Relaxed structures: Fm-3m CeO2(110) on Cmc21 ZrGeTe4(010)

2 cells of CeO2(110) on 1 of ZrGeTe4(010), with [1-10] along [100]; the film is strained by +4.2% and +2.3% in the plane and −2.9% along its normal. The learned potential PET-MAD placed the film on the substrate, for up to three pairs of terminations. DFT then relaxed up to 6 Å on each side of the interface, with the rest of the substrate held and the rest of the film rigid, and the same atoms of each slab alone.

The interface (20 Ce, 6 Ge, 40 O, 24 Te and 6 Zr atoms), relaxed in r2SCAN+rVV10:
96
Lattice="3.9951 0 0 0 11.0912 0 0 0 56" pbc="T T F"
Te 0.006 10.726 7
Te 0.002 2.08 8.238
Te 1.993 8.044 8.594
Zr 1.999 0.023 9.12
Te 1.996 4.697 10.24
Ge 3.994 7.691 10.355
Ge 1.997 2.131 11.039
Te 0.003 10.258 11.158
Zr 0 5.552 12.265
Te 0 2.52 12.783
Te 1.998 7.613 13.116
Te 1.998 5.219 14.449
Te 1.998 10.764 15.042
Te 1.998 2.068 16.375
Te 0 8.065 16.707
Zr 0 0.006 17.226
Te 0 4.695 18.359
Ge 1.998 7.665 18.458
Ge 0 2.119 19.16
Te 1.998 10.241 19.259
Zr 1.998 5.552 20.393
Te 1.998 2.52 20.911
Te 0 7.613 21.243
Te 0 5.219 22.577
Te 0 10.764 23.169
Te 0 2.068 24.503
Te 1.998 8.065 24.835
Zr 1.997 11.068 25.338
Te 1.993 4.683 26.497
Ge 0 7.666 26.607
Ge 1.995 2.113 27.226
Te 3.995 10.244 27.362
Zr 3.992 5.539 28.56
Te 3.991 2.468 29.023
Te 1.997 7.658 29.222
Te 1.989 5.031 30.655
O 1.976 3.565 31.995
O 1.974 6.224 32.225
O 1.972 0.912 32.444
Ce 3.971 1.983 32.464
Ce 3.971 7.806 32.472
O 1.969 8.91 32.487
O 3.971 3.481 34.097
O 3.971 6.322 34.132
O 3.969 0.696 34.228
O 3.968 9.087 34.235
Ce 1.971 10.434 34.206
Ce 1.973 4.889 34.266
O 1.973 3.503 36.045
O 1.972 0.742 36.091
Ce 3.97 2.094 36.133
O 1.972 6.253 36.05
Ce 3.97 7.677 36.132
O 1.971 9.027 36.092
O 3.97 0.723 37.963
O 3.97 3.502 37.961
Ce 1.972 4.885 37.962
O 3.97 6.269 37.963
O 3.97 9.048 37.961
Ce 1.972 10.431 37.962
O 1.972 0.729 39.823
Ce 3.97 2.112 39.824
O 1.972 3.496 39.825
O 1.972 6.275 39.823
Ce 3.97 7.658 39.824
O 1.972 9.041 39.825
O 3.97 0.723 41.687
O 3.97 3.502 41.685
Ce 1.972 4.885 41.686
O 3.97 6.269 41.687
O 3.97 9.048 41.685
Ce 1.972 10.431 41.686
O 1.972 0.729 43.547
Ce 3.97 2.112 43.548
O 1.972 3.496 43.549
O 1.972 6.275 43.547
Ce 3.97 7.658 43.548
O 1.972 9.041 43.549
Ce 1.973 4.884 45.34
Ce 1.973 10.43 45.34
O 3.968 0.71 45.393
O 3.97 3.502 45.391
O 3.968 6.256 45.393
O 3.97 9.047 45.391
O 1.97 0.719 47.255
O 1.975 3.5 47.254
O 1.97 6.265 47.255
O 1.975 9.045 47.254
Ce 3.97 2.104 47.393
Ce 3.97 7.65 47.393
Ce 1.981 4.875 48.916
Ce 1.981 10.42 48.916
O 3.962 0.6 49.037
O 3.974 3.571 49.041
O 3.962 6.145 49.037
O 3.974 9.117 49.041

The strained slab of Fm-3m CeO2(110) alone (20 Ce and 40 O atoms), relaxed in r2SCAN+rVV10:
60
Lattice="3.9951 0 0 0 11.0912 0 0 0 30.24" pbc="T T F"
O 1.943 0.816 6.805
O 1.939 3.399 6.803
O 1.947 6.362 6.806
O 1.937 8.945 6.803
Ce 0.052 2.112 6.933
Ce 0.051 7.657 6.933
Ce 1.969 4.887 8.506
Ce 1.968 10.432 8.506
O 3.972 0.733 8.611
O 3.969 3.498 8.609
O 3.973 6.279 8.611
O 3.968 9.043 8.609
O 1.971 0.736 10.477
Ce 3.963 2.118 10.518
O 1.97 3.496 10.474
O 1.972 6.282 10.477
Ce 3.963 7.663 10.518
O 1.969 9.041 10.474
O 3.967 0.73 12.333
O 3.967 3.509 12.331
Ce 1.969 4.892 12.332
O 3.967 6.276 12.333
O 3.967 9.055 12.331
Ce 1.969 10.438 12.332
O 1.969 0.736 14.193
Ce 3.967 2.119 14.194
O 1.969 3.503 14.195
O 1.969 6.282 14.193
Ce 3.967 7.665 14.194
O 1.969 9.048 14.195
O 3.967 0.73 16.057
O 3.967 3.509 16.055
Ce 1.969 4.892 16.056
O 3.967 6.276 16.057
O 3.967 9.055 16.055
Ce 1.969 10.438 16.056
O 1.969 0.736 17.917
Ce 3.967 2.119 17.918
O 1.969 3.503 17.919
O 1.969 6.282 17.917
Ce 3.967 7.665 17.918
O 1.969 9.048 17.919
Ce 1.97 4.891 19.709
Ce 1.97 10.437 19.709
O 3.965 0.717 19.762
O 3.968 3.509 19.761
O 3.965 6.263 19.762
O 3.968 9.054 19.761
O 1.967 0.726 21.625
O 1.972 3.507 21.623
O 1.967 6.272 21.625
O 1.972 9.052 21.623
Ce 3.967 2.111 21.763
Ce 3.967 7.657 21.763
Ce 1.978 4.882 23.286
Ce 1.978 10.427 23.286
O 3.959 0.607 23.407
O 3.971 3.578 23.411
O 3.959 6.152 23.407
O 3.971 9.123 23.411
